Relaxed surfaces of PtSi64 (R-3m)

Miller indices refer to the conventional cell with roughly a = 15.5 Å, c = 19.0 Å. A slab's termination, or an adsorbate's site, needn't be the most stable one. Unless it was free, the lattice is the bulk crystal's, which may come from another functional.

A (20-25) slab (4 Pt and 256 Si atoms), relaxed in r2SCAN with the first 98 atoms held:
260
Lattice="15.4564 0 0 7.7282 25.628 0 0 0 27.1664" pbc="T T F"
Si 3.857 0.578 11.747
Si 7.728 0.621 11.685
Si 11.6 0.578 11.747
Si 15.456 0.622 11.687
Si 5.796 7.013 11.719
Si 9.661 7.013 11.719
Si 13.534 7.005 11.715
Si 17.379 7.005 11.715
Si 7.728 13.392 11.738
Si 11.591 13.433 11.686
Si 15.456 13.388 11.701
Si 19.322 13.433 11.686
Si 9.778 19.743 11.721
Si 21.135 19.743 11.721
Si 13.527 19.823 11.716
Si 17.385 19.823 11.716
Pt 7.728 20.981 11.936
Si 15.456 2.942 12.134
Si 11.585 15.756 12.126
Si 19.328 15.756 12.126
Si 3.862 2.901 12.187
Si 7.728 2.947 12.171
Si 11.594 2.901 12.187
Si 5.806 9.33 12.158
Si 9.651 9.33 12.158
Si 13.524 9.322 12.154
Si 17.389 9.322 12.154
Si 7.728 15.713 12.185
Si 15.456 15.713 12.188
Si 13.527 22.14 12.156
Si 17.385 22.14 12.156
Si 9.778 22.219 12.151
Si 21.135 22.219 12.151
Si 1.923 3.506 13.393
Si 5.798 3.506 13.402
Si 9.658 3.506 13.402
Si 13.534 3.506 13.393
Si 15.456 9.84 13.407
Si 3.867 9.921 13.363
Si 7.728 9.894 13.415
Si 11.59 9.921 13.363
Si 5.787 16.309 13.395
Si 9.67 16.309 13.395
Si 13.496 16.344 13.373
Si 17.417 16.344 13.373
Si 11.636 22.721 13.444
Si 15.456 22.746 13.37
Si 19.276 22.721 13.444
Si 7.728 22.834 13.469
Si 15.456 12.14 13.698
Si 3.908 12.254 13.722
Si 11.548 12.254 13.722
Si 1.923 5.841 13.773
Si 5.798 5.841 13.765
Si 9.658 5.841 13.765
Si 13.534 5.841 13.773
Si 7.728 12.228 13.796
Si 5.767 18.631 13.794
Si 9.689 18.631 13.794
Si 13.515 18.666 13.771
Si 17.398 18.666 13.771
Si 7.728 25.135 13.76
Si 11.595 25.054 13.803
Si 15.456 25.081 13.752
Si 19.318 25.054 13.803
Si 1.933 0.025 15.013
Si 5.806 0.017 15.009
Si 9.651 0.017 15.009
Si 13.524 0.025 15.013
Si 3.862 6.446 14.98
Si 7.728 6.4 14.995
Si 11.594 6.446 14.98
Si 15.456 6.405 15.032
Si 5.799 12.835 15.01
Si 9.657 12.835 15.01
Si 13.406 12.755 15.015
Si 17.506 12.755 15.015
Si 11.6 19.219 15.04
Si 19.313 19.219 15.04
Si 7.728 19.261 14.979
Si 15.456 19.262 14.981
Pt 15.456 13.993 15.23
Si 5.796 2.334 15.448
Si 9.661 2.334 15.448
Si 3.857 8.768 15.42
Si 11.6 8.768 15.42
Si 5.799 15.152 15.45
Si 9.657 15.152 15.45
Si 13.406 15.231 15.445
Si 17.506 15.231 15.445
Si 15.456 21.582 15.428
Si 1.922 2.342 15.452
Si 13.534 2.342 15.452
Si 7.728 8.726 15.482
Si 15.456 8.725 15.479
Si 11.594 21.541 15.481
Si 19.319 21.541 15.481
Si 7.728 21.587 15.465
Si 15.436 12.446 7.302
Si 7.722 12.48 7.291
Si 15.471 24.58 7.342
Si 13.527 6.229 7.485
Si 1.895 6.266 7.863
Si 7.577 20.004 7.924
Si 3.825 12.602 8.038
Si 11.598 12.587 8.036
Si 5.754 18.547 7.955
Si 17.383 18.73 8.025
Si 6.331 0.674 8.138
Si 5.792 6.464 8.145
Si 9.688 6.486 8.149
Si 9.46 18.659 8.099
Si 13.401 18.804 8.1
Si 19.338 20.032 8.106
Si 11.375 0.046 8.174
Si 9.134 0.694 8.154
Si 11.43 20.129 8.222
Si 11.83 25.591 8.157
Si 15.457 0.094 8.259
Pt 7.723 2.645 8.28
Si 15.391 7.531 8.331
Si 11.724 7.606 8.345
Si 5.876 13.75 8.311
Si 9.56 13.763 8.309
Si 13.616 13.781 8.272
Si 17.253 13.778 8.27
Si 2.057 1.3 8.383
Si 13.425 1.343 8.402
Si 3.777 7.634 8.352
Si 7.732 7.773 8.412
Si 15.415 20.112 8.36
Si 5.843 4.164 8.679
Si 9.613 4.165 8.696
Si 15.447 10.111 8.734
Si 11.604 23.173 8.737
Si 19.29 23.315 8.728
Si 13.493 3.831 8.808
Si 7.727 10.255 8.76
Si 5.774 16.23 8.825
Si 9.627 16.271 8.827
Si 17.335 16.342 8.798
Si 13.519 16.385 8.784
Si 15.453 22.652 8.818
Si 7.722 23.432 8.752
Si 1.961 3.791 8.867
Si 11.607 10.136 8.852
Si 3.838 10.173 8.86
Si 3.931 4.127 10.105
Si 11.539 4.125 10.097
Si 15.439 4.128 10.104
Si 5.816 10.506 10.124
Si 9.641 10.501 10.121
Si 13.564 10.486 10.114
Si 17.33 10.484 10.113
Si 7.699 16.743 10.117
Si 11.577 16.823 10.071
Si 15.433 16.812 10.124
Si 19.293 16.797 10.065
Si 13.537 23.227 10.093
Si 17.366 23.242 10.093
Si 9.696 23.438 10.08
Si 21.205 23.44 10.072
Si 7.732 4.23 10.187
Si 7.811 19.11 10.189
Si 11.671 19.185 10.405
Si 19.26 19.159 10.354
Si 13.498 25.563 10.441
Si 17.404 25.577 10.449
Si 1.942 0.133 10.509
Si 13.515 0.137 10.505
Si 3.868 6.469 10.5
Si 11.579 6.467 10.491
Si 15.467 6.46 10.478
Si 7.728 6.552 10.507
Si 5.791 12.834 10.51
Si 9.665 12.833 10.505
Si 13.512 12.83 10.471
Si 17.4 12.829 10.469
Si 15.457 19.162 10.543
Si 7.727 15.813 16.623
Si 7.728 2.795 16.66
Si 3.878 2.88 16.675
Si 11.588 2.878 16.667
Si 15.446 2.887 16.689
Si 13.515 9.214 16.658
Si 17.398 9.21 16.662
Si 5.78 9.398 16.718
Si 9.687 9.411 16.726
Si 9.672 22.144 16.695
Si 13.519 22.141 16.661
Si 17.393 22.141 16.656
Si 21.241 22.146 16.697
Si 11.514 15.79 16.761
Si 19.381 15.816 16.812
Si 7.724 5.117 16.98
Si 15.374 15.865 16.977
Si 7.752 18.162 17.042
Si 15.485 18.232 17.05
Si 13.544 24.473 17.045
Si 17.369 24.469 17.043
Si 3.917 5.222 17.069
Si 11.525 5.219 17.062
Si 15.474 5.219 17.062
Si 13.489 11.537 17.086
Si 17.436 11.535 17.095
Si 5.818 11.732 17.073
Si 9.647 11.748 17.074
Si 11.608 18.152 17.095
Si 19.348 18.178 17.101
Si 9.621 24.489 17.053
Si 21.311 24.491 17.053
Si 13.495 5.556 18.299
Si 7.731 12.322 18.348
Si 13.557 18.704 18.339
Si 17.41 18.744 18.341
Si 11.578 24.839 18.315
Si 19.346 24.802 18.306
Si 1.964 5.516 18.358
Si 15.463 11.543 18.414
Si 3.895 11.659 18.439
Si 11.581 11.802 18.429
Si 5.849 18.633 18.369
Si 9.665 18.589 18.382
Si 15.458 24.719 18.406
Si 7.738 24.863 18.432
Si 5.843 5.182 18.471
Si 9.614 5.183 18.488
Si 7.724 1.574 18.755
Si 3.732 1.741 18.822
Si 11.679 1.713 18.814
Si 15.522 1.816 18.835
Si 13.4 8.047 18.784
Si 17.488 8.003 18.765
Si 7.769 14.862 18.806
Pt 7.733 6.701 18.887
Si 15.455 9.252 18.908
Si 11.755 14.846 18.945
Si 9.569 21.194 18.894
Si 13.625 21.211 18.857
Si 17.309 21.225 18.856
Si 21.388 21.197 18.896
Si 5.769 2.86 19.017
Si 9.664 2.882 19.022
Si 6.322 8.653 19.013
Si 9.126 8.672 19.028
Si 4.081 9.301 18.992
Si 11.355 9.384 19.009
Si 19.303 14.943 19.061
Si 5.802 16.244 19.141
Si 9.784 16.171 19.067
Si 13.724 16.316 19.068
Si 11.587 22.388 19.131
Si 19.359 22.373 19.128
Si 15.607 14.971 19.242
Si 17.431 16.428 19.211
Si 13.562 3.081 19.303
Si 1.93 3.117 19.682
Si 7.714 10.394 19.825
Si 7.749 22.529 19.865
Si 15.462 22.494 19.875

A (20-25) slab (4 Pt and 256 Si atoms), relaxed in r2SCAN with the first 98 atoms held:
260
Lattice="15.4564 0 0 7.7282 25.628 0 0 0 27.1664" pbc="T T F"
Si 3.857 0.578 11.747
Si 7.728 0.621 11.685
Si 11.6 0.578 11.747
Si 15.456 0.622 11.687
Si 5.796 7.013 11.719
Si 9.661 7.013 11.719
Si 13.534 7.005 11.715
Si 17.379 7.005 11.715
Si 7.728 13.392 11.738
Si 11.591 13.433 11.686
Si 15.456 13.388 11.701
Si 19.322 13.433 11.686
Si 9.778 19.743 11.721
Si 21.135 19.743 11.721
Si 13.527 19.823 11.716
Si 17.385 19.823 11.716
Pt 7.728 20.981 11.936
Si 15.456 2.942 12.134
Si 11.585 15.756 12.126
Si 19.328 15.756 12.126
Si 3.862 2.901 12.187
Si 7.728 2.947 12.171
Si 11.594 2.901 12.187
Si 5.806 9.33 12.158
Si 9.651 9.33 12.158
Si 13.524 9.322 12.154
Si 17.389 9.322 12.154
Si 7.728 15.713 12.185
Si 15.456 15.713 12.188
Si 13.527 22.14 12.156
Si 17.385 22.14 12.156
Si 9.778 22.219 12.151
Si 21.135 22.219 12.151
Si 1.923 3.506 13.393
Si 5.798 3.506 13.402
Si 9.658 3.506 13.402
Si 13.534 3.506 13.393
Si 15.456 9.84 13.407
Si 3.867 9.921 13.363
Si 7.728 9.894 13.415
Si 11.59 9.921 13.363
Si 5.787 16.309 13.395
Si 9.67 16.309 13.395
Si 13.496 16.344 13.373
Si 17.417 16.344 13.373
Si 11.636 22.721 13.444
Si 15.456 22.746 13.37
Si 19.276 22.721 13.444
Si 7.728 22.834 13.469
Si 15.456 12.14 13.698
Si 3.908 12.254 13.722
Si 11.548 12.254 13.722
Si 1.923 5.841 13.773
Si 5.798 5.841 13.765
Si 9.658 5.841 13.765
Si 13.534 5.841 13.773
Si 7.728 12.228 13.796
Si 5.767 18.631 13.794
Si 9.689 18.631 13.794
Si 13.515 18.666 13.771
Si 17.398 18.666 13.771
Si 7.728 25.135 13.76
Si 11.595 25.054 13.803
Si 15.456 25.081 13.752
Si 19.318 25.054 13.803
Si 1.933 0.025 15.013
Si 5.806 0.017 15.009
Si 9.651 0.017 15.009
Si 13.524 0.025 15.013
Si 3.862 6.446 14.98
Si 7.728 6.4 14.995
Si 11.594 6.446 14.98
Si 15.456 6.405 15.032
Si 5.799 12.835 15.01
Si 9.657 12.835 15.01
Si 13.406 12.755 15.015
Si 17.506 12.755 15.015
Si 11.6 19.219 15.04
Si 19.313 19.219 15.04
Si 7.728 19.261 14.979
Si 15.456 19.262 14.981
Pt 15.456 13.993 15.23
Si 5.796 2.334 15.448
Si 9.661 2.334 15.448
Si 3.857 8.768 15.42
Si 11.6 8.768 15.42
Si 5.799 15.152 15.45
Si 9.657 15.152 15.45
Si 13.406 15.231 15.445
Si 17.506 15.231 15.445
Si 15.456 21.582 15.428
Si 1.922 2.342 15.452
Si 13.534 2.342 15.452
Si 7.728 8.726 15.482
Si 15.456 8.725 15.479
Si 11.594 21.541 15.481
Si 19.319 21.541 15.481
Si 7.728 21.587 15.465
Si 15.45 12.447 7.317
Si 7.725 12.474 7.288
Si 13.528 6.224 7.465
Si 15.462 24.6 7.47
Si 1.893 6.268 7.913
Si 7.691 20.008 7.925
Si 3.84 12.601 8.035
Si 11.606 12.579 8.028
Si 5.844 18.592 8.01
Si 9.55 18.615 8.044
Si 17.433 18.736 8.023
Si 13.439 18.755 8.049
Si 5.795 6.46 8.131
Si 9.695 6.488 8.146
Si 19.39 20.053 8.148
Si 11.388 0.006 8.174
Si 15.446 0.074 8.246
Si 6.298 0.709 8.158
Si 9.165 0.715 8.155
Si 11.479 20.077 8.177
Si 11.805 25.605 8.175
Pt 7.73 2.65 8.276
Si 15.383 7.534 8.328
Si 11.733 7.605 8.34
Si 9.566 13.749 8.306
Si 5.886 13.753 8.307
Si 13.624 13.776 8.274
Si 17.271 13.782 8.274
Si 2.037 1.301 8.383
Si 13.419 1.329 8.399
Si 3.785 7.637 8.355
Si 7.734 7.772 8.416
Si 15.443 20.08 8.356
Si 5.843 4.16 8.679
Si 9.617 4.173 8.695
Si 15.451 10.116 8.735
Si 11.605 23.214 8.7
Si 19.3 23.26 8.708
Si 13.493 3.825 8.799
Si 11.611 10.14 8.85
Si 7.728 10.254 8.762
Si 5.797 16.243 8.817
Si 9.645 16.248 8.82
Si 13.536 16.361 8.792
Si 17.359 16.351 8.796
Si 15.453 22.608 8.842
Si 7.725 23.409 8.757
Si 1.956 3.794 8.868
Si 3.843 10.176 8.854
Si 3.931 4.125 10.103
Si 11.545 4.124 10.095
Si 15.434 4.129 10.105
Si 5.815 10.506 10.124
Si 9.644 10.501 10.121
Si 13.567 10.486 10.114
Si 17.336 10.485 10.113
Si 7.72 16.741 10.113
Si 11.586 16.812 10.069
Si 15.449 16.809 10.124
Si 19.314 16.806 10.067
Si 13.524 23.226 10.086
Si 17.379 23.231 10.087
Si 9.706 23.435 10.074
Si 21.204 23.438 10.076
Si 7.732 4.232 10.185
Si 7.755 19.113 10.195
Si 11.661 19.174 10.391
Si 19.256 19.168 10.379
Si 13.505 25.564 10.448
Si 17.406 25.568 10.448
Si 1.941 0.127 10.51
Si 13.517 0.131 10.508
Si 3.866 6.467 10.5
Si 11.58 6.466 10.489
Si 15.467 6.462 10.475
Si 7.727 6.551 10.51
Si 5.791 12.836 10.507
Si 9.666 12.832 10.506
Si 13.513 12.829 10.473
Si 17.4 12.829 10.471
Si 15.457 19.156 10.547
Si 7.728 15.818 16.619
Si 7.73 2.795 16.656
Si 3.876 2.88 16.677
Si 11.591 2.88 16.666
Si 15.446 2.885 16.692
Si 13.515 9.22 16.656
Si 17.396 9.216 16.658
Si 5.779 9.407 16.718
Si 9.679 9.411 16.718
Si 9.672 22.146 16.694
Si 13.519 22.143 16.66
Si 17.394 22.139 16.66
Si 21.241 22.145 16.696
Si 11.523 15.801 16.775
Si 19.385 15.807 16.787
Si 7.724 5.115 16.981
Si 15.43 15.862 16.971
Si 7.736 18.166 17.042
Si 13.541 24.474 17.045
Si 17.369 24.469 17.042
Si 3.911 5.223 17.072
Si 11.526 5.222 17.063
Si 15.479 5.218 17.062
Si 13.479 11.539 17.092
Si 17.437 11.537 17.091
Si 5.805 11.744 17.079
Si 9.661 11.749 17.08
Si 11.598 18.162 17.097
Si 15.464 18.234 17.053
Si 19.327 18.168 17.099
Si 9.618 24.489 17.053
Si 21.305 24.49 17.054
Si 13.501 5.553 18.299
Si 7.732 12.366 18.324
Si 13.539 18.726 18.347
Si 17.388 18.731 18.349
Si 11.574 24.835 18.317
Si 19.342 24.798 18.313
Si 1.964 5.522 18.368
Si 15.46 11.566 18.409
Si 5.826 18.624 18.37
Si 9.649 18.614 18.374
Si 15.457 24.721 18.405
Si 7.734 24.858 18.431
Si 5.839 5.174 18.471
Si 9.613 5.186 18.487
Si 3.885 11.715 18.458
Si 11.58 11.761 18.466
Si 7.722 1.575 18.751
Si 3.724 1.741 18.827
Si 11.671 1.71 18.811
Si 15.53 1.812 18.838
Si 13.419 8.045 18.783
Si 17.494 8.017 18.768
Si 7.742 14.895 18.811
Pt 7.726 6.696 18.89
Si 15.466 9.273 18.92
Si 9.561 21.199 18.892
Si 13.619 21.226 18.861
Si 17.298 21.221 18.859
Si 21.37 21.193 18.893
Si 5.761 2.858 19.02
Si 9.662 2.887 19.035
Si 6.292 8.632 19.012
Si 9.158 8.638 19.008
Si 4.069 9.341 18.993
Si 11.38 9.37 18.991
Si 11.705 14.897 18.989
Si 19.251 14.921 19.018
Si 5.752 16.239 19.144
Si 9.746 16.22 19.118
Si 13.634 16.36 19.123
Si 11.579 22.395 19.138
Si 19.345 22.373 19.131
Si 15.494 14.966 19.242
Si 17.341 16.383 19.156
Si 13.563 3.079 19.254
Si 1.929 3.122 19.702
Si 7.723 10.375 19.696
Si 7.735 22.527 19.849
Si 15.46 22.501 19.878

A (01-15) slab (3 Pt and 192 Si atoms), relaxed in r2SCAN with the first 81 atoms held:
195
Lattice="15.4564 0 0 7.7282 23.1836 0 0 0 25.6917" pbc="T T F"
Si 3.867 9.339 10.839
Si 7.728 9.321 10.784
Si 11.59 9.339 10.839
Si 15.456 9.365 10.751
Si 15.456 20.931 10.808
Si 7.728 20.961 10.831
Si 11.594 20.939 10.874
Si 19.319 20.939 10.874
Si 5.806 10.611 11.268
Si 9.651 10.611 11.268
Si 13.524 10.62 11.265
Si 17.389 10.62 11.265
Si 9.658 22.228 11.299
Si 13.534 22.222 11.294
Si 17.379 22.222 11.294
Si 21.255 22.228 11.299
Si 13.406 6.171 11.69
Si 17.506 6.171 11.69
Si 13.515 17.701 11.713
Si 17.398 17.701 11.713
Si 5.799 6.118 11.75
Si 9.657 6.118 11.75
Si 9.689 17.693 11.754
Si 21.224 17.693 11.754
Si 7.728 18.978 12.14
Si 15.456 18.98 12.141
Si 3.908 7.442 12.244
Si 7.728 7.407 12.174
Si 11.548 7.442 12.244
Si 15.456 7.539 12.181
Si 11.6 18.992 12.214
Si 19.313 18.992 12.214
Pt 15.456 5.146 12.418
Si 3.908 2.851 12.593
Si 11.548 2.851 12.593
Si 11.585 14.485 12.623
Si 19.328 14.485 12.623
Si 15.456 2.754 12.656
Si 7.728 2.886 12.663
Si 7.728 14.496 12.695
Si 15.456 14.499 12.696
Si 2.05 4.122 13.146
Si 13.406 4.122 13.146
Si 5.799 4.175 13.087
Si 9.657 4.175 13.087
Si 5.787 15.775 13.123
Si 9.67 15.775 13.123
Si 13.496 15.784 13.082
Si 17.417 15.784 13.082
Si 13.526 11.249 13.537
Si 17.386 11.249 13.537
Si 5.805 11.255 13.543
Si 9.651 11.255 13.543
Si 9.661 22.857 13.572
Si 13.534 22.865 13.569
Si 17.379 22.865 13.569
Si 21.252 22.857 13.572
Si 3.867 0.954 13.997
Si 11.59 0.954 13.997
Si 7.728 12.546 14.029
Si 11.591 12.537 13.963
Si 15.456 12.516 14.006
Si 19.322 12.537 13.963
Si 15.456 0.928 14.086
Si 7.728 0.972 14.053
Si 7.728 8.05 14.449
Si 7.728 19.624 14.425
Si 15.456 19.668 14.392
Si 3.866 8.059 14.515
Si 11.591 8.059 14.515
Si 15.456 8.08 14.472
Si 11.59 19.642 14.481
Si 19.323 19.642 14.481
Si 5.805 9.341 14.935
Si 9.651 9.341 14.935
Si 13.526 9.347 14.941
Si 17.386 9.347 14.941
Si 9.651 20.914 14.909
Si 13.524 20.922 14.906
Si 17.389 20.922 14.906
Si 21.262 20.914 14.909
Si 19.311 22.108 6.941
Si 7.729 22.129 6.967
Si 11.604 22.11 6.952
Si 15.457 22.117 6.973
Si 9.671 22.896 8.011
Si 13.523 22.879 8.033
Si 17.393 22.881 8.023
Si 21.24 22.894 8.007
Pt 7.723 17.782 8.113
Si 9.692 18.995 8.377
Si 17.389 19.007 8.429
Si 21.221 19.013 8.394
Si 15.461 8.749 8.488
Si 3.854 8.795 8.546
Si 7.738 8.801 8.484
Si 11.613 8.802 8.543
Si 13.528 19.026 8.467
Si 11.617 20.334 8.512
Si 15.464 20.302 8.479
Si 19.287 20.339 8.513
Si 3.896 3.979 8.627
Si 11.566 3.971 8.62
Si 11.576 15.63 8.616
Si 19.338 15.62 8.625
Si 7.734 20.381 8.558
Si 9.674 7.549 8.814
Si 13.526 7.498 8.848
Si 17.392 7.498 8.847
Si 5.803 7.552 8.807
Si 7.729 15.795 9.303
Si 2.122 5.296 9.437
Si 5.657 5.332 9.436
Si 9.817 5.331 9.441
Si 13.333 5.295 9.436
Si 13.38 16.936 9.436
Si 17.539 16.93 9.446
Si 7.736 4.313 9.474
Si 15.458 15.911 9.502
Si 9.825 16.921 9.548
Si 21.084 16.93 9.534
Si 5.748 12.45 9.827
Si 1.979 0.988 9.931
Si 5.769 0.99 9.945
Si 9.694 0.987 9.94
Si 13.48 0.983 9.931
Si 13.486 12.507 9.905
Si 15.456 4.414 9.954
Si 3.877 2.32 10.293
Si 11.584 2.316 10.296
Si 9.701 12.706 10.31
Si 17.441 12.71 10.298
Si 11.664 13.938 10.272
Si 19.415 13.916 10.272
Si 15.455 2.126 10.414
Si 7.733 2.195 10.379
Si 7.627 13.73 10.374
Si 15.387 13.778 10.38
Si 15.45 5.792 14.921
Si 7.692 5.914 15.333
Si 13.477 16.483 15.305
Si 17.429 16.487 15.304
Si 5.673 4.78 15.426
Si 2.102 4.897 15.439
Si 9.789 4.915 15.385
Si 13.323 4.92 15.417
Si 5.789 16.417 15.375
Si 9.655 16.478 15.356
Si 15.455 17.76 15.669
Si 7.706 17.713 15.826
Si 11.575 17.748 15.889
Si 19.346 17.734 15.873
Si 3.921 6.256 16.057
Si 11.556 6.313 16.156
Si 11.557 1.592 16.318
Si 4.008 1.66 16.3
Si 1.956 2.757 16.258
Si 9.573 2.773 16.258
Si 13.535 2.812 16.312
Si 11.581 13.166 16.336
Si 15.437 13.177 16.334
Si 19.351 13.186 16.339
Si 15.458 1.49 16.372
Si 7.599 1.558 16.366
Si 7.663 13.19 16.39
Si 9.631 14.425 16.394
Si 13.491 14.527 16.585
Si 17.41 14.51 16.563
Si 5.774 14.529 16.708
Si 5.817 10.593 16.864
Si 9.638 10.608 16.856
Si 13.525 10.592 16.867
Si 17.403 10.606 16.86
Si 5.82 2.992 16.969
Pt 15.463 15.756 17.133
Si 11.626 22.674 17.123
Si 13.687 21.58 17.214
Si 17.21 21.575 17.208
Si 9.534 21.683 17.198
Si 21.387 21.673 17.204
Si 19.285 22.637 17.217
Si 3.879 11.395 17.889
Si 7.729 11.394 17.927
Si 11.582 11.391 17.892
Si 15.46 11.399 17.886
Si 13.508 19.319 17.866
Si 17.405 19.318 17.86
Si 21.261 19.448 17.859
Si 9.672 19.455 17.851
Si 7.729 22.984 18.038
Si 15.453 22.964 17.957
Si 15.458 18.027 18.078
Si 7.739 18.181 18.146
Si 11.552 18.121 18.231
Si 19.368 18.123 18.212

A (10-14) slab (3 Pt and 192 Si atoms), relaxed in r2SCAN:
195
Lattice="15.4564 0 0 0 18.929 0 0 0 29.7297" pbc="T T F"
Si 0 13.285 7.516
Si 1.826 17.235 7.864
Si 13.63 17.235 7.864
Si 1.313 14.979 8.407
Si 14.143 14.979 8.407
Si 1.974 6.288 8.59
Si 13.483 6.288 8.59
Si 5.774 6.443 8.949
Si 9.682 6.443 8.949
Si 7.728 10.064 8.858
Si 0 7.465 9.087
Si 3.814 10.073 9.083
Si 11.643 10.073 9.083
Si 3.781 7.69 9.239
Si 7.728 7.704 9.22
Si 11.676 7.69 9.239
Si 0 17.886 9.288
Si 7.728 0.541 9.478
Si 3.299 17.817 9.534
Si 12.157 17.817 9.534
Pt 0 12.067 9.634
Si 3.836 1.116 9.741
Si 11.62 1.116 9.741
Si 0 1.26 9.676
Si 0 9.66 9.743
Si 5.807 10.985 9.759
Si 9.65 10.985 9.759
Si 5.941 1.989 10.292
Si 9.515 1.989 10.292
Si 1.943 2.317 10.349
Si 13.513 2.317 10.349
Si 2.005 10.941 10.32
Si 13.452 10.941 10.32
Si 1.813 13.707 10.322
Si 13.644 13.707 10.322
Si 5.825 4.496 10.433
Si 9.632 4.496 10.433
Si 1.958 4.721 10.448
Si 13.498 4.721 10.448
Si 5.804 12.979 10.984
Si 9.652 12.979 10.984
Si 7.728 17.025 11.299
Si 3.828 14.27 11.493
Si 11.629 14.27 11.493
Si 7.728 14.38 11.452
Si 3.913 16.701 11.473
Si 11.543 16.701 11.473
Si 0 16.983 11.478
Si 3.91 7.536 11.594
Si 7.728 7.506 11.605
Si 11.546 7.536 11.594
Si 0 7.631 11.552
Si 0 14.595 11.562
Si 7.728 5.117 11.669
Si 3.93 5.181 11.667
Si 11.527 5.181 11.667
Si 0 5.254 11.658
Si 5.745 1.103 12.529
Si 9.712 1.103 12.529
Si 1.945 1.206 12.549
Si 13.511 1.206 12.549
Si 5.814 8.565 12.509
Si 9.642 8.565 12.509
Si 1.968 17.715 12.547
Si 13.488 17.715 12.547
Si 5.806 11.004 12.593
Si 9.651 11.004 12.593
Si 5.804 17.635 12.553
Si 9.652 17.635 12.553
Si 1.958 8.311 12.662
Si 13.499 8.311 12.662
Si 1.983 10.649 12.672
Si 13.473 10.649 12.672
Si 7.728 1.738 13.67
Si 0 1.943 13.74
Si 3.874 1.963 13.701
Si 11.582 1.963 13.701
Si 7.728 4.059 13.749
Si 0 11.438 13.721
Si 0 4.321 13.802
Si 3.872 4.317 13.811
Si 11.584 4.317 13.811
Si 3.852 11.482 13.828
Si 11.604 11.482 13.828
Si 7.728 11.603 13.824
Si 0 13.79 13.786
Si 3.809 13.807 13.81
Si 11.648 13.807 13.81
Si 7.728 13.931 13.793
Si 5.83 7.824 14.753
Si 9.627 7.824 14.753
Si 1.901 16.965 14.818
Si 5.757 16.952 14.835
Si 9.7 16.952 14.835
Si 13.555 16.965 14.818
Si 1.937 5.136 14.877
Si 13.519 5.136 14.877
Pt 7.728 6.318 14.865
Si 1.937 7.499 14.853
Si 13.519 7.499 14.853
Si 1.901 14.6 14.912
Si 5.757 14.612 14.894
Si 9.7 14.612 14.894
Si 13.555 14.6 14.912
Si 5.83 4.812 14.977
Si 9.627 4.812 14.977
Si 7.728 1.033 15.906
Si 3.852 1.154 15.902
Si 11.604 1.154 15.902
Si 0 8.314 15.928
Si 3.872 8.319 15.919
Si 11.584 8.319 15.919
Si 7.728 17.633 15.937
Si 0 17.774 15.944
Si 3.809 17.758 15.92
Si 11.648 17.758 15.92
Si 0 1.198 16.009
Si 7.728 8.576 15.981
Si 0 10.692 15.989
Si 3.874 10.673 16.029
Si 11.582 10.673 16.029
Si 7.728 10.898 16.059
Si 5.806 1.631 17.137
Si 9.651 1.631 17.137
Si 1.983 1.987 17.057
Si 13.473 1.987 17.057
Si 1.958 4.324 17.068
Si 13.499 4.324 17.068
Si 5.814 4.07 17.221
Si 9.642 4.07 17.221
Si 1.945 11.429 17.18
Si 13.511 11.429 17.18
Si 5.745 11.532 17.2
Si 9.712 11.532 17.2
Si 1.968 13.849 17.183
Si 13.488 13.849 17.183
Si 5.804 13.929 17.177
Si 9.652 13.929 17.177
Si 3.91 5.099 18.136
Si 7.728 5.129 18.125
Si 11.546 5.099 18.136
Si 0 7.381 18.072
Si 3.93 7.454 18.062
Si 7.728 7.519 18.061
Si 11.527 7.454 18.062
Si 0 5.004 18.177
Si 0 16.97 18.168
Si 3.828 17.294 18.236
Si 11.629 17.294 18.236
Si 0 14.581 18.251
Si 3.913 14.863 18.257
Si 11.543 14.863 18.257
Si 7.728 17.184 18.277
Si 7.728 14.54 18.431
Si 5.804 18.585 18.746
Si 9.652 18.585 18.746
Si 1.958 7.914 19.282
Si 13.498 7.914 19.282
Si 5.825 8.139 19.296
Si 9.632 8.139 19.296
Si 2.005 1.694 19.41
Si 13.452 1.694 19.41
Si 1.943 10.318 19.381
Si 13.513 10.318 19.381
Si 5.941 10.646 19.437
Si 9.515 10.646 19.437
Si 1.813 17.858 19.407
Si 13.644 17.858 19.407
Si 5.807 1.651 19.97
Si 9.65 1.651 19.97
Si 0 2.975 19.986
Si 3.836 11.519 19.988
Si 11.62 11.519 19.988
Pt 0 0.569 20.096
Si 0 11.375 20.053
Si 3.299 13.747 20.196
Si 12.157 13.747 20.196
Si 7.728 12.094 20.251
Si 0 13.678 20.442
Si 3.781 4.945 20.491
Si 7.728 4.931 20.509
Si 11.676 4.945 20.491
Si 3.814 2.562 20.647
Si 11.643 2.562 20.647
Si 0 5.171 20.642
Si 5.774 6.192 20.781
Si 9.682 6.192 20.781
Si 7.728 2.572 20.871
Si 1.974 6.348 21.14
Si 13.483 6.348 21.14
Si 1.313 16.586 21.322
Si 14.143 16.586 21.322
Si 1.826 14.329 21.866
Si 13.63 14.329 21.866
Si 0 18.279 22.214
